Relaxed structures from a DFT study of these cases:
- tetrakis(dimethylamido)hafnium adsorbed on a full inhibitor layer of aniline (bound by aniline + OH* → C6H6N* + H2O; 3.9 per nm²) on amorphous Ta2O5 with 4.7 OH per nm²
- the reaction [C6H5N]H* + Hf(NMe2)4 → [C6H5N]Hf(NMe2)3* + HNMe2 (Hf(NMe2)4 = tetrakis(dimethylamido)hafnium) at a full inhibitor layer of aniline (bound by aniline + OH* → C6H6N* + H2O; 3.9 per nm²) on amorphous Ta2O5 with 4.7 OH per nm²
- tetrakis(dimethylamido)hafnium adsorbed on a full inhibitor layer of aniline (bound by aniline + OH* → C6H6N* + H2O; 3.9 per nm²), less one molecule per cell, on amorphous Ta2O5 with 4.7 OH per nm²
- the reaction O-H* + Hf(NMe2)4 → O-Hf(NMe2)3* + HNMe2 (Hf(NMe2)4 = tetrakis(dimethylamido)hafnium) at a full inhibitor layer of aniline (bound by aniline + OH* → C6H6N* + H2O; 3.9 per nm²), less one molecule per cell, on amorphous Ta2O5 with 4.7 OH per nm²
- the reaction [C6H5N]H* + Hf(NMe2)4 → [C6H5N]Hf(NMe2)3* + HNMe2 (Hf(NMe2)4 = tetrakis(dimethylamido)hafnium) at a full inhibitor layer of aniline (bound by aniline + OH* → C6H6N* + H2O; 3.9 per nm²), less one molecule per cell, on amorphous Ta2O5 with 4.7 OH per nm²

They can include metastable forms and reference structures, such as a clean host or a free molecule. Learned potentials proposed many of the starting structures, and made any amorphous part.

A slab (C38H61HfN9O61Ta24), relaxed in r2SCAN+rVV10 with the first 49 atoms held:
194
Lattice="11.1278 0 0 -0.443 11.4116 0 0 0 35" pbc="T T F"
H 3.724 9.519 6
H 2.882 7.387 6.176
O 2.842 9.295 6.318
O 2.924 6.495 6.567
H 0.595 9.244 6.573
H 1.854 0.684 7.546
O 0.745 9.534 7.479
H 6.773 5.905 7.679
O 9.882 7.999 7.74
O 7.698 6.181 7.752
O 4.599 10.291 7.785
O 2.536 0.328 8.125
O 4.84 5.154 8.054
Ta 2.679 9.712 8.248
Ta 3.183 6.081 8.387
O 7.596 0.341 8.471
O 9.711 10.951 8.577
H 5.228 4.593 8.747
O 1.61 5.16 8.701
O 10.525 2.332 8.774
O 10.202 5.142 8.752
Ta 9.133 6.652 8.841
O 3.209 7.957 8.753
Ta 5.841 0.005 9.033
O 1.934 2.64 8.963
Ta 10.502 9.309 9.037
O 4.866 1.625 9.154
Ta 9.224 1.087 9.33
Ta 0.371 3.85 9.551
O 7.918 2.576 9.663
O 1.227 9.525 9.707
Ta 3.028 1.444 9.814
O 8.508 8.423 9.819
O 3.427 10.754 9.916
O -0.254 7.551 10.129
O 3.652 5.793 10.381
O 8.093 5.995 10.474
O 5.946 4.169 10.618
O 5.814 10.594 10.649
Ta 7.89 4.029 10.814
O 9.86 3.814 10.904
O 9.649 0.663 11.041
O 5.704 8.032 10.97
O 10.435 9.963 11.014
O 1.763 1.004 11.234
O 3.557 2.826 11.165
O 1.224 3.877 11.188
Ta 7.494 7.897 11.373
O 2.809 8.551 11.393
Ta 4.323 4.607 11.55
Ta 0.821 8.413 11.567
Ta 4.367 9.516 11.559
Ta -0.259 11.357 12.277
O 1.366 6.808 12.5
O 7.629 9.365 12.55
O 3.804 11.184 12.52
O -0.06 1.987 12.583
O 8.003 3.492 12.573
Ta 1.933 2.696 12.696
O 1.016 9.976 12.725
O 10.292 8.061 12.767
Ta 10.076 3.607 12.947
O 2.912 4.629 12.932
O 5.383 5.488 12.905
O 9.965 5.446 12.961
O 7.731 6.811 12.999
O 4.824 8.92 13.273
O 3.554 2.329 13.685
O 9.62 10.94 13.657
O 1.652 0.864 13.775
H 8.017 1.313 13.784
O 0.776 3.924 13.795
Ta 3.525 0.406 14.077
O 7.546 0.528 14.086
Ta 1.836 5.842 14.117
Ta 9.713 6.977 14.12
Ta 6.533 5.93 14.316
Ta 8.039 10.087 14.313
O 9.362 3.129 14.679
O 2.913 7.356 14.691
O 0.196 6.497 14.991
O 8.736 8.459 14.981
O 8.372 5.671 15.136
Ta 4.217 8.624 15.101
O 3.081 10.146 15.085
H 10.668 1.034 15.202
H 3.339 4.003 15.226
O 4.96 0.902 15.304
O 6.337 4.292 15.307
O 5.708 7.227 15.269
O 6.2 9.981 15.268
N 2.784 4.773 15.595
Ta 8.082 3.768 15.89
Ta 6.597 0.38 16.063
C 10.662 1.081 16.278
H 1.111 2.529 16.34
O 7.454 2.048 16.392
N 8.317 10.921 16.362
C 0.434 1.919 16.931
C 9.753 0.306 16.999
H 4.483 3.35 17.036
C 2.967 4.878 16.962
H 8.119 10.134 16.98
N 4.302 8.554 17.143
H 1.826 9.6 17.059
H 1.482 6.418 17.244
H 6.93 6.187 17.502
H 5.136 8.075 17.468
C 3.899 4.054 17.622
N 8.853 4.331 17.61
C 2.212 5.779 17.729
N 5.966 0.129 17.929
H 9.574 3.704 17.975
C 7.824 6.494 18.036
H 4.81 10.808 17.972
C 2.213 9.434 18.056
C 8.873 5.588 18.224
C 3.499 8.896 18.225
C 0.46 1.995 18.32
C 9.797 0.373 18.397
H 7.115 8.49 18.388
C 7.925 7.782 18.545
H 7.827 1.863 18.764
H 1.172 2.643 18.821
C 10.699 1.206 19.048
C 4.068 4.134 18.995
C 9.98 5.968 18.989
H 0.442 10.148 19.005
H 8.641 11.208 18.977
C 5.975 0.839 19.139
H 10.794 5.265 19.13
C 2.389 5.846 19.103
C 1.431 9.733 19.162
C 9.04 8.166 19.28
C 7.018 1.713 19.463
H 4.791 3.49 19.481
C 10.054 7.245 19.519
C 3.965 8.683 19.533
C 3.311 5.028 19.749
H 1.809 6.562 19.674
H 4.957 8.266 19.673
H 9.112 9.162 19.693
H 4.09 0.038 19.794
C 4.924 0.68 20.05
H 10.7 1.241 20.133
H -0.214 7.533 20.111
C 1.895 9.5 20.456
H 7.235 10.115 20.497
C 3.17 8.97 20.631
C 7.028 2.37 20.684
H 3.445 5.09 20.823
H 5.788 6.594 20.829
H 7.857 3.031 20.917
H 7.547 6.448 20.94
C 4.94 1.346 21.266
H 6.519 5.058 21.308
H 1.271 9.731 21.311
H 9.656 10.538 21.276
C 6.603 6.148 21.419
C 5.997 2.187 21.6
H 10.577 4.981 21.61
H 3.554 8.787 21.629
H 6.178 9.229 21.605
C 7.011 9.935 21.562
H 4.115 1.205 21.956
H 6.663 10.894 21.971
H 8.977 4.73 22.331
H 0.747 7.021 22.271
N 8.152 9.422 22.289
C 9.25 10.361 22.288
C 9.982 5.112 22.528
H 6.015 2.697 22.556
H 8.945 11.341 22.685
N 6.57 6.566 22.809
N 9.929 6.496 22.943
H 10.077 10 22.908
H 4.468 6.639 22.991
C 0.126 7.024 23.182
Hf 8.238 7.617 23.247
H 10.437 4.473 23.302
H 5.197 5.101 23.466
C 5.35 6.191 23.477
H 0.078 8.057 23.543
H 0.668 6.439 23.942
H 5.37 6.521 24.516
H 7.333 9.983 25.011
N 8.215 8.092 25.224
H 9.153 6.301 25.798
C 7.71 9.323 25.795
C 8.755 7.216 26.245
H 8.494 9.864 26.348
H 6.89 9.134 26.504
H 9.571 7.699 26.804
H 7.988 6.928 26.978

A slab (C38H61HfN9O61Ta24), relaxed in r2SCAN+rVV10 with the first 49 atoms held:
194
Lattice="11.1278 0 0 -0.443 11.4116 0 0 0 35" pbc="T T F"
H 3.724 9.519 6
H 2.882 7.387 6.176
O 2.842 9.295 6.318
O 2.924 6.495 6.567
H 0.595 9.244 6.573
H 1.854 0.684 7.546
O 0.745 9.534 7.479
H 6.773 5.905 7.679
O 9.882 7.999 7.74
O 7.698 6.181 7.752
O 4.599 10.291 7.785
O 2.536 0.328 8.125
O 4.84 5.154 8.054
Ta 2.679 9.712 8.248
Ta 3.183 6.081 8.387
O 7.596 0.341 8.471
O 9.711 10.951 8.577
H 5.228 4.593 8.747
O 1.61 5.16 8.701
O 10.525 2.332 8.774
O 10.202 5.142 8.752
Ta 9.133 6.652 8.841
O 3.209 7.957 8.753
Ta 5.841 0.005 9.033
O 1.934 2.64 8.963
Ta 10.502 9.309 9.037
O 4.866 1.625 9.154
Ta 9.224 1.087 9.33
Ta 0.371 3.85 9.551
O 7.918 2.576 9.663
O 1.227 9.525 9.707
Ta 3.028 1.444 9.814
O 8.508 8.423 9.819
O 3.427 10.754 9.916
O -0.254 7.551 10.129
O 3.652 5.793 10.381
O 8.093 5.995 10.474
O 5.946 4.169 10.618
O 5.814 10.594 10.649
Ta 7.89 4.029 10.814
O 9.86 3.814 10.904
O 9.649 0.663 11.041
O 5.704 8.032 10.97
O 10.435 9.963 11.014
O 1.763 1.004 11.234
O 3.557 2.826 11.165
O 1.224 3.877 11.188
Ta 7.494 7.897 11.373
O 2.809 8.551 11.393
Ta 4.325 4.608 11.554
Ta 0.822 8.419 11.563
Ta 4.368 9.517 11.558
Ta -0.267 11.358 12.284
O 1.361 6.81 12.495
O 7.621 9.365 12.55
O 3.805 11.187 12.511
O -0.062 1.987 12.578
O 8.012 3.49 12.573
Ta 1.933 2.695 12.698
O 1.01 9.977 12.729
O 10.286 8.065 12.757
Ta 10.082 3.612 12.932
O 2.912 4.631 12.939
O 5.391 5.467 12.919
O 9.967 5.449 12.953
O 7.728 6.808 13.002
O 4.832 8.918 13.264
O 3.545 2.325 13.683
O 9.603 10.943 13.661
O 1.639 0.863 13.776
H 8.005 1.314 13.797
O 0.77 3.926 13.788
Ta 3.513 0.393 14.07
O 7.528 0.527 14.085
Ta 1.837 5.853 14.11
Ta 9.707 6.983 14.11
Ta 6.543 5.909 14.335
Ta 8.019 10.089 14.312
O 9.369 3.115 14.68
O 2.931 7.352 14.68
O 0.196 6.506 14.981
O 8.732 8.463 14.976
O 3.079 10.13 15.049
O 8.396 5.673 15.14
Ta 4.241 8.619 15.099
O 4.932 0.899 15.307
H 10.683 0.975 15.277
H 3.328 4.013 15.265
O 6.38 4.281 15.325
O 5.713 7.217 15.274
O 6.169 9.981 15.268
N 2.74 4.769 15.612
Ta 8.15 3.767 15.913
Ta 6.577 0.396 16.063
C 10.651 1.006 16.354
O 7.431 2.055 16.379
N 8.263 10.9 16.37
H 1.161 2.38 16.484
H 1.699 9.332 16.757
C 9.698 0.253 17.042
C 0.438 1.795 17.045
C 2.79 4.826 16.99
H 8.023 10.113 16.974
N 4.245 8.586 17.146
H 4.265 3.265 17.168
H 1.343 6.411 17.169
N 9.044 4.282 17.59
H 5.103 8.222 17.552
C 3.631 3.959 17.714
C 1.981 5.722 17.709
H 10.029 4.113 17.782
C 1.986 9.236 17.796
N 5.938 0.132 17.93
H 4.807 10.788 17.969
C 3.297 8.849 18.128
H 6.511 4.483 18.237
C 8.467 5.396 18.216
C 9.704 0.297 18.442
C 0.43 1.845 18.436
C 7.083 5.389 18.418
H 10.282 6.542 18.375
C 9.209 6.538 18.538
H 0.062 9.818 18.504
H 7.692 2.009 18.716
C 1.056 9.495 18.79
C 6.44 6.521 18.901
H 1.15 2.46 18.965
H 8.515 11.141 18.99
C 5.918 0.858 19.129
C 10.619 1.086 19.128
C 3.644 3.98 19.1
C 2.001 5.732 19.096
H 5.367 6.48 19.057
C 8.564 7.648 19.056
C 7.18 7.652 19.229
H 9.144 8.522 19.336
C 6.896 1.816 19.421
C 3.618 8.715 19.49
H 4.294 3.3 19.636
H 1.38 6.445 19.627
H 6.702 8.527 19.651
C 2.823 4.86 19.804
H 4.619 8.417 19.776
H 3.68 11.321 19.842
C 4.903 0.627 20.068
C 1.388 9.364 20.137
H 10.592 1.107 20.213
C 2.674 8.961 20.475
C 6.861 2.506 20.625
H 7.116 10.491 20.647
H 7.626 3.249 20.822
H 2.831 4.868 20.887
H 10.427 5.476 20.929
H 0.657 9.574 20.907
H 9.63 10.275 21.168
C 4.89 1.31 21.275
H 10.584 7.202 21.27
H 4.715 6.319 21.541
H 2.956 8.848 21.516
C 5.871 2.252 21.567
H 6.28 5.502 21.616
C 10.46 6.222 21.738
C 6.951 10.219 21.701
H 5.994 9.695 21.764
H 4.097 1.108 21.987
C 5.488 5.942 22.228
N 8.014 9.397 22.227
C 9.294 10.068 22.197
H 6.854 11.168 22.25
H 0.237 6.013 22.332
H 8.974 4.09 22.385
H 5.86 2.786 22.51
N 9.265 6.186 22.545
H 10.069 9.454 22.675
H 9.266 11.031 22.732
H 5.024 5.133 22.815
C 9.059 4.882 23.145
N 6.007 6.992 23.076
Hf 7.946 7.607 23.178
H 4.15 7.971 23.345
H 8.131 4.862 23.734
H 9.882 4.597 23.819
C 4.98 7.547 23.932
H 4.547 6.786 24.6
H 5.384 8.346 24.561
H 7.522 9.995 24.993
N 8.369 8.077 25.118
H 9.33 6.269 25.596
C 7.997 9.337 25.726
C 9.048 7.217 26.062
H 8.874 9.867 26.131
H 9.969 7.681 26.447
H 7.292 9.198 26.561
H 8.415 6.985 26.933

A slab (C38H61HfN9O61Ta24), relaxed in r2SCAN+rVV10 with the first 49 atoms held:
194
Lattice="11.1278 0 0 -0.443 11.4116 0 0 0 35" pbc="T T F"
H 3.724 9.519 6
H 2.882 7.387 6.176
O 2.842 9.295 6.318
O 2.924 6.495 6.567
H 0.595 9.244 6.573
H 1.854 0.684 7.546
O 0.745 9.534 7.479
H 6.773 5.905 7.679
O 9.882 7.999 7.74
O 7.698 6.181 7.752
O 4.599 10.291 7.785
O 2.536 0.328 8.125
O 4.84 5.154 8.054
Ta 2.679 9.712 8.248
Ta 3.183 6.081 8.387
O 7.596 0.341 8.471
O 9.711 10.951 8.577
H 5.228 4.593 8.747
O 1.61 5.16 8.701
O 10.525 2.332 8.774
O 10.202 5.142 8.752
Ta 9.133 6.652 8.841
O 3.209 7.957 8.753
Ta 5.841 0.005 9.033
O 1.934 2.64 8.963
Ta 10.502 9.309 9.037
O 4.866 1.625 9.154
Ta 9.224 1.087 9.33
Ta 0.371 3.85 9.551
O 7.918 2.576 9.663
O 1.227 9.525 9.707
Ta 3.028 1.444 9.814
O 8.508 8.423 9.819
O 3.427 10.754 9.916
O -0.254 7.551 10.129
O 3.652 5.793 10.381
O 8.093 5.995 10.474
O 5.946 4.169 10.618
O 5.814 10.594 10.649
Ta 7.89 4.029 10.814
O 9.86 3.814 10.904
O 9.649 0.663 11.041
O 5.704 8.032 10.97
O 10.435 9.963 11.014
O 1.763 1.004 11.234
O 3.557 2.826 11.165
O 1.224 3.877 11.188
Ta 7.494 7.897 11.373
O 2.809 8.551 11.393
Ta 4.324 4.607 11.55
Ta 0.821 8.413 11.567
Ta 4.367 9.517 11.559
Ta -0.259 11.357 12.276
O 1.365 6.805 12.495
O 3.805 11.184 12.521
O -0.059 1.987 12.582
O 8.003 3.489 12.573
O 7.63 9.364 12.55
Ta 1.934 2.697 12.696
O 1.015 9.976 12.725
O 10.292 8.061 12.767
Ta 10.077 3.606 12.947
O 2.911 4.628 12.93
O 5.382 5.49 12.906
O 9.963 5.446 12.96
O 7.729 6.811 12.999
O 4.824 8.919 13.273
O 3.556 2.33 13.684
O 9.619 10.94 13.656
O 1.654 0.865 13.775
H 8.002 1.309 13.773
O 0.776 3.925 13.793
Ta 3.527 0.408 14.078
O 7.538 0.522 14.082
Ta 1.837 5.844 14.113
Ta 9.712 6.976 14.12
Ta 6.531 5.932 14.318
Ta 8.04 10.088 14.315
O 9.364 3.13 14.68
O 2.912 7.359 14.683
O 0.197 6.496 14.988
O 8.735 8.457 14.981
O 8.371 5.671 15.135
Ta 4.217 8.626 15.102
O 3.082 10.147 15.087
H 10.69 1.016 15.204
H 3.343 4.001 15.22
O 4.958 0.903 15.309
O 6.335 4.293 15.306
O 5.703 7.227 15.273
O 6.198 9.979 15.272
N 2.789 4.772 15.588
Ta 8.081 3.767 15.887
Ta 6.595 0.377 16.065
C 10.667 1.081 16.278
H 1.115 2.531 16.34
O 7.451 2.046 16.382
N 8.319 10.923 16.36
C 0.427 1.931 16.93
C 9.746 0.318 16.997
H 4.449 3.317 17.045
C 2.961 4.872 16.956
H 8.124 10.136 16.98
N 4.287 8.541 17.145
H 1.853 9.685 17.08
H 1.505 6.443 17.223
H 5.101 8.025 17.463
C 3.87 4.03 17.625
N 8.844 4.329 17.609
H 6.858 6.117 17.564
C 2.214 5.786 17.716
N 5.979 0.124 17.936
H 9.584 3.721 17.967
H 4.845 10.783 17.992
C 7.764 6.464 18.053
C 2.232 9.484 18.074
C 8.849 5.595 18.207
C 3.496 8.892 18.232
C 0.431 2.032 18.319
C 9.767 0.412 18.395
H 7.01 8.444 18.409
C 7.846 7.763 18.538
H 7.787 1.938 18.728
H 1.134 2.691 18.818
C 9.979 6.022 18.912
C 10.658 1.256 19.046
C 4.018 4.099 19.002
H 10.821 5.347 19.022
H 0.49 10.25 19.037
H 8.599 11.259 18.973
C 5.988 0.839 19.144
C 2.371 5.843 19.092
C 8.981 8.192 19.215
C 1.462 9.792 19.186
C 7 1.756 19.443
C 10.037 7.31 19.416
H 4.721 3.439 19.495
C 3.951 8.633 19.536
H 9.039 9.197 19.609
C 3.267 5.003 19.749
H 1.796 6.567 19.658
H 4.923 8.17 19.669
H 3.711 11.372 19.843
H -0.211 7.64 19.954
C 4.964 0.639 20.078
H 10.639 1.313 20.13
C 1.914 9.513 20.474
H 7.247 10.135 20.505
C 3.166 8.928 20.639
C 7.007 2.42 20.661
H 3.383 5.056 20.825
H 7.81 3.119 20.87
H 7.331 6.514 20.953
H 5.573 6.634 21.102
H 9.722 10.501 21.206
C 4.978 1.311 21.292
H 1.297 9.751 21.333
H 10.334 4.797 21.418
H 6.385 5.097 21.424
C 6.004 2.198 21.599
C 6.47 6.186 21.555
H 3.539 8.704 21.633
H 6.224 9.243 21.639
C 7.064 9.939 21.576
H 0.728 6.739 21.873
H 4.176 1.137 22
H 6.743 10.895 22.014
N 8.226 9.402 22.249
C 9.336 10.326 22.225
H 8.847 4.658 22.376
C 9.886 4.995 22.406
H 6.02 2.714 22.552
H 9.054 11.309 22.634
N 9.956 6.396 22.758
C 0.196 6.853 22.832
H 10.171 9.95 22.828
N 6.632 6.566 22.946
H 10.421 4.367 23.135
H 0.244 7.912 23.107
Hf 8.352 7.593 23.2
H 4.577 6.589 23.435
H 0.77 6.294 23.586
H 5.397 5.054 23.748
C 5.529 6.147 23.772
H 5.695 6.448 24.807
H 7.581 9.913 25.031
N 8.561 8.061 25.167
H 9.631 6.322 25.657
C 8.082 9.288 25.773
C 9.256 7.232 26.131
H 8.908 9.873 26.207
H 10.113 7.761 26.575
H 7.369 9.086 26.586
H 8.596 6.935 26.96

A slab (C30H37N5O61Ta24), relaxed in r2SCAN+rVV10 with the first 49 atoms held:
157
Lattice="11.1278 0 0 -0.443 11.4116 0 0 0 30" pbc="T T F"
H 3.724 9.519 6
H 2.882 7.387 6.176
O 2.842 9.295 6.318
O 2.924 6.495 6.567
H 0.595 9.244 6.573
H 1.854 0.684 7.546
O 0.745 9.534 7.479
H 6.773 5.905 7.679
O 9.882 7.999 7.74
O 7.698 6.181 7.752
O 4.599 10.291 7.785
O 2.536 0.328 8.125
O 4.84 5.154 8.054
Ta 2.679 9.712 8.248
Ta 3.183 6.081 8.387
O 7.596 0.341 8.471
O 9.711 10.951 8.577
H 5.228 4.593 8.747
O 1.61 5.16 8.701
O 10.525 2.332 8.774
O 10.202 5.142 8.752
Ta 9.133 6.652 8.841
O 3.209 7.957 8.753
Ta 5.841 0.005 9.033
O 1.934 2.64 8.963
Ta 10.502 9.309 9.037
O 4.866 1.625 9.154
Ta 9.224 1.087 9.33
Ta 0.371 3.85 9.551
O 7.918 2.576 9.663
O 1.227 9.525 9.707
Ta 3.028 1.444 9.814
O 8.508 8.423 9.819
O 3.427 10.754 9.916
O -0.254 7.551 10.129
O 3.652 5.793 10.381
O 8.093 5.995 10.474
O 5.946 4.169 10.618
O 5.814 10.594 10.649
Ta 7.89 4.029 10.814
O 9.86 3.814 10.904
O 9.649 0.663 11.041
O 5.704 8.032 10.97
O 10.435 9.963 11.014
O 1.763 1.004 11.234
O 3.557 2.826 11.165
O 1.224 3.877 11.188
Ta 7.494 7.897 11.373
O 2.809 8.551 11.393
Ta 4.323 4.606 11.55
Ta 0.821 8.414 11.565
Ta 4.367 9.517 11.56
Ta -0.258 11.358 12.278
O 1.361 6.805 12.489
O 7.627 9.366 12.546
O 3.804 11.184 12.524
O -0.061 1.986 12.584
O 8.003 3.489 12.574
Ta 1.931 2.7 12.698
O 1.014 9.976 12.727
O 10.288 8.065 12.763
Ta 10.077 3.609 12.948
O 2.911 4.633 12.931
O 5.386 5.475 12.912
O 9.96 5.448 12.963
O 7.73 6.811 12.999
O 4.828 8.916 13.269
O 3.555 2.332 13.681
O 9.616 10.941 13.658
O 1.653 0.867 13.779
H 7.996 1.315 13.766
O 0.774 3.927 13.789
Ta 3.527 0.411 14.08
O 7.537 0.527 14.079
Ta 1.845 5.858 14.114
Ta 9.715 6.982 14.118
Ta 6.538 5.926 14.318
Ta 8.035 10.091 14.308
O 9.368 3.142 14.688
O 2.928 7.363 14.674
O 0.203 6.509 14.985
O 8.73 8.461 14.976
O 8.378 5.681 15.146
Ta 4.234 8.635 15.106
O 3.094 10.151 15.094
H 10.653 1.036 15.234
H 3.334 4.003 15.215
O 4.955 0.917 15.309
O 6.349 4.299 15.33
O 5.719 7.228 15.267
O 6.18 9.984 15.267
N 2.774 4.768 15.586
Ta 8.098 3.781 15.905
Ta 6.595 0.389 16.061
C 10.639 1.068 16.311
O 7.456 2.053 16.386
H 1.087 2.516 16.408
N 8.298 10.907 16.359
C 9.727 0.281 17.015
C 0.404 1.897 16.983
H 4.39 3.271 17.04
C 2.908 4.832 16.96
H 8.08 10.121 16.971
N 4.295 8.508 17.147
H 1.852 9.612 17.055
H 1.443 6.393 17.234
H 6.963 6.203 17.506
H 5.112 7.997 17.466
C 3.799 3.97 17.626
N 8.882 4.337 17.625
C 2.143 5.726 17.725
N 5.984 0.098 17.927
H 9.624 3.717 17.958
H 4.874 10.736 17.974
C 7.804 6.46 18.143
C 2.211 9.398 18.054
C 3.479 8.82 18.229
C 8.848 5.546 18.328
C 9.76 0.323 18.415
C 0.42 1.949 18.374
H 7.03 8.401 18.627
H 7.739 1.961 18.737
C 7.836 7.69 18.785
H 1.128 2.59 18.889
C 3.92 4.007 19.006
H 0.437 10.124 18.989
H 8.603 11.139 18.977
C 5.973 0.802 19.142
C 10.656 1.147 19.084
C 2.277 5.754 19.105
C 9.89 5.872 19.203
C 1.412 9.679 19.152
H 10.704 5.168 19.342
C 6.95 1.757 19.446
H 4.61 3.334 19.498
C 3.906 8.536 19.537
C 8.882 8.018 19.641
H 1.693 6.47 19.672
H 4.872 8.064 19.687
C 3.16 4.9 19.757
H 3.732 11.261 19.836
C 9.902 7.096 19.852
C 4.956 0.56 20.074
H 8.898 8.975 20.147
H 10.652 1.164 20.168
C 1.845 9.394 20.445
H 10.723 7.339 20.516
C 3.098 8.816 20.627
C 6.917 2.433 20.657
H 3.262 4.932 20.836
H 7.682 3.172 20.868
C 4.937 1.236 21.285
H 1.215 9.619 21.297
C 5.917 2.174 21.589
H 3.452 8.582 21.624
H 4.138 1.031 21.989
H 5.899 2.702 22.534

A slab (C38H61HfN9O61Ta24), relaxed in r2SCAN+rVV10 with the first 49 atoms held:
194
Lattice="11.1278 0 0 -0.443 11.4116 0 0 0 35" pbc="T T F"
H 3.724 9.519 6
H 2.882 7.387 6.176
O 2.842 9.295 6.318
O 2.924 6.495 6.567
H 0.595 9.244 6.573
H 1.854 0.684 7.546
O 0.745 9.534 7.479
H 6.773 5.905 7.679
O 9.882 7.999 7.74
O 7.698 6.181 7.752
O 4.599 10.291 7.785
O 2.536 0.328 8.125
O 4.84 5.154 8.054
Ta 2.679 9.712 8.248
Ta 3.183 6.081 8.387
O 7.596 0.341 8.471
O 9.711 10.951 8.577
H 5.228 4.593 8.747
O 1.61 5.16 8.701
O 10.525 2.332 8.774
O 10.202 5.142 8.752
Ta 9.133 6.652 8.841
O 3.209 7.957 8.753
Ta 5.841 0.005 9.033
O 1.934 2.64 8.963
Ta 10.502 9.309 9.037
O 4.866 1.625 9.154
Ta 9.224 1.087 9.33
Ta 0.371 3.85 9.551
O 7.918 2.576 9.663
O 1.227 9.525 9.707
Ta 3.028 1.444 9.814
O 8.508 8.423 9.819
O 3.427 10.754 9.916
O -0.254 7.551 10.129
O 3.652 5.793 10.381
O 8.093 5.995 10.474
O 5.946 4.169 10.618
O 5.814 10.594 10.649
Ta 7.89 4.029 10.814
O 9.86 3.814 10.904
O 9.649 0.663 11.041
O 5.704 8.032 10.97
O 10.435 9.963 11.014
O 1.763 1.004 11.234
O 3.557 2.826 11.165
O 1.224 3.877 11.188
Ta 7.494 7.897 11.373
O 2.809 8.551 11.393
Ta 4.326 4.608 11.546
Ta 4.365 9.519 11.542
Ta 0.819 8.423 11.566
Ta -0.281 11.367 12.289
O 1.37 6.819 12.53
O 7.616 9.372 12.548
O 3.793 11.194 12.5
O 11.037 2.002 12.602
O 8 3.485 12.587
Ta 1.911 2.709 12.688
O 1.005 9.977 12.727
O 10.284 8.067 12.758
O 2.914 4.638 12.925
O 5.378 5.508 12.896
O 9.975 5.454 12.934
Ta 10.041 3.609 13.026
O 7.731 6.82 12.987
O 4.834 8.928 13.247
O 1.622 0.851 13.749
O 3.526 2.324 13.693
O 9.598 10.935 13.666
H 8 1.313 13.763
O 0.787 3.939 13.795
Ta 3.484 0.39 14.05
O 7.543 0.527 14.085
Ta 1.86 5.848 14.122
Ta 9.726 6.958 14.102
Ta 6.531 5.946 14.311
Ta 8.018 10.056 14.305
O 2.986 7.344 14.662
O 9.414 3.282 14.792
O 0.213 6.494 14.993
O 8.764 8.462 14.987
O 3.092 10.146 15.038
H 3.375 4.012 15.051
O 8.352 5.727 15.117
Ta 4.272 8.634 15.087
O 6.179 9.969 15.236
O 4.943 0.895 15.304
H 10.29 1.3 15.281
O 6.303 4.313 15.302
O 5.749 7.261 15.283
N 2.842 4.712 15.566
Ta 6.596 0.433 16.008
Ta 8.009 3.859 16.01
C 10.626 0.967 16.247
H 1.235 2.213 16.203
H 1.574 8.7 16.163
O 7.468 2.046 16.414
N 8.245 10.876 16.401
H 4.43 2.874 16.548
C 0.687 1.464 16.766
C 9.878 0.017 16.944
C 3.055 4.49 16.907
H 7.998 10.065 16.966
N 4.077 8.535 17.133
C 1.644 8.586 17.235
C 3.923 3.452 17.313
H 8.313 7.212 17.313
H 10.659 8.484 17.444
H 1.749 6.043 17.625
N 8.282 4.563 17.707
H 4.881 8.299 17.707
N 5.865 0.012 17.842
H 4.504 10.985 17.763
C 2.412 5.234 17.909
C 2.902 8.52 17.867
C 1.17 1.012 17.99
C 0.481 8.459 17.968
C 7.772 6.895 18.198
C 9.91 11.012 18.193
H 2.102 1.399 18.385
C 7.676 5.512 18.476
C 0.423 0.083 18.701
C 4.114 3.156 18.651
H 8.188 0.943 18.755
H 7.239 8.885 18.802
H 9.346 10.273 18.756
H 4.772 2.335 18.922
H -0.196 5.508 18.944
C 7.159 7.824 19.026
H 0.211 3.101 19.12
C 6.283 0.025 19.159
H 9.192 4.002 19.231
C 2.632 4.941 19.247
C 2.922 8.363 19.264
C 0.513 8.327 19.352
C 7.548 0.516 19.518
C 3.463 3.897 19.636
C 6.942 5.127 19.63
H 0.342 11.117 19.652
H 6.747 4.065 19.752
H 3.879 8.262 19.761
C 10.422 5.443 19.906
H 9.676 6.242 19.932
H 10.717 8.289 19.914
H 4.01 10.599 19.921
H 2.147 5.549 20.001
C 1.745 8.286 19.994
H 10.298 2.091 20.129
C 10.782 3.062 20.057
N 9.768 4.13 20.084
C 6.425 7.432 20.146
C 5.009 10.937 20.178
C 6.3 6.077 20.428
H 3.599 3.668 20.686
H 0.031 5.589 20.699
C 7.992 0.407 20.827
H 5.957 8.179 20.773
H 0.347 3.192 20.887
H 8.998 0.732 21.069
H 1.796 8.175 21.073
H 5.851 3.084 21.155
H 5.679 5.746 21.255
C 5.461 10.847 21.485
H 8.835 8.487 21.722
H 10.261 7.432 21.822
C 6.747 11.264 21.82
Hf 8.594 4.72 21.931
C 5.861 3.091 22.244
H 4.803 10.44 22.246
C 9.356 7.742 22.345
H 5.741 2.051 22.569
H 4.978 3.651 22.589
N 8.502 6.612 22.644
H 9.526 2.065 22.795
N 7.081 3.663 22.778
H 7.11 11.176 22.838
H 0.145 2.287 23.009
H 6.818 7.825 23.038
N 10.106 4.062 23.113
C 10.283 2.64 23.335
H 9.671 8.25 23.268
C 7.413 7.029 23.511
H 0.97 4.6 23.58
H -0.23 5.9 23.737
H 6.744 6.196 23.732
C -0.065 4.832 23.877
C 7.104 3.488 24.223
H 10.184 2.394 24.403
H 7.083 2.422 24.494
H 7.794 7.427 24.463
H 8 3.933 24.661
H 6.228 3.96 24.692
H -0.144 4.614 24.953
